Relaxed structures: P6422 TaSi2(0001) on I4/mcm CuAl2(110)

1 cell of TaSi2(0001) on 1 of CuAl2(110), with [2-1-10] along [001]; the film is strained by +2.6% and +0.5% in the plane and −0.4% along its normal. The learned potential PET-MAD placed the film on the substrate, for up to three pairs of terminations. DFT then relaxed up to 6 Å on each side of the interface, with the rest of the substrate held and the rest of the film rigid, and the same atoms of each slab alone.

The strained slab of P6422 TaSi2(0001) alone (12 Si and 6 Ta atoms), relaxed in r2SCAN+rVV10:
18
Lattice="4.7912 0 0 2.3956 4.2355 0 0 0 24" pbc="T T F"
Si 4.799 0.585 6.46
Si 4.77 3.651 6.462
Ta 2.39 2.118 6.644
Si 1.108 1.464 8.704
Si 3.671 2.774 8.705
Ta 3.587 0.002 8.761
Ta 1.194 0.002 10.901
Si 3.639 1.463 10.903
Si 5.934 2.776 10.902
Si 4.79 0.771 13.081
Ta 2.39 2.119 13.086
Si 4.785 3.467 13.079
Si 1.141 1.453 15.238
Si 3.645 2.788 15.237
Ta 3.591 0 15.251
Ta 1.191 0.001 17.303
Si 3.57 1.49 17.426
Si 6.004 2.751 17.427

The interface (12 Al, 6 Cu, 12 Si and 6 Ta atoms), relaxed in r2SCAN+rVV10:
36
Lattice="4.7912 0 0 2.3956 4.2355 0 0 0 38.4" pbc="T T F"
Al 4.788 2.121 7.332
Cu 1.197 0.002 7.771
Cu 3.594 0 7.767
Al 2.395 2.119 8.48
Al 4.79 0.754 9.873
Al 4.79 3.489 9.872
Al 2.396 2.118 11.206
Cu 1.198 0 11.958
Cu 3.593 0 11.958
Al 4.791 2.118 12.728
Al 2.419 0.769 14.042
Al 2.427 3.45 14.042
Al 4.855 2.105 15.412
Cu 3.628 0.021 16.137
Cu 3.623 4.196 16.134
Al 2.376 2.094 17.282
Al 4.86 3.476 18.139
Al 4.878 0.673 18.185
Si 3.446 0.78 20.239
Si 3.449 3.509 20.248
Ta 5.888 2.151 20.251
Ta 2.281 0.036 22.443
Si 4.619 1.503 22.406
Si 2.338 2.794 22.432
Ta 4.681 0.035 24.575
Si 2.345 1.488 24.592
Si 4.622 2.81 24.587
Si 3.488 0.803 26.76
Ta 5.878 2.151 26.765
Si 3.483 3.499 26.759
Ta 2.288 0.031 28.93
Si 4.63 1.484 28.917
Si 2.342 2.819 28.916
Ta 4.68 0.033 30.982
Si 2.267 1.522 31.106
Si 4.701 2.782 31.106
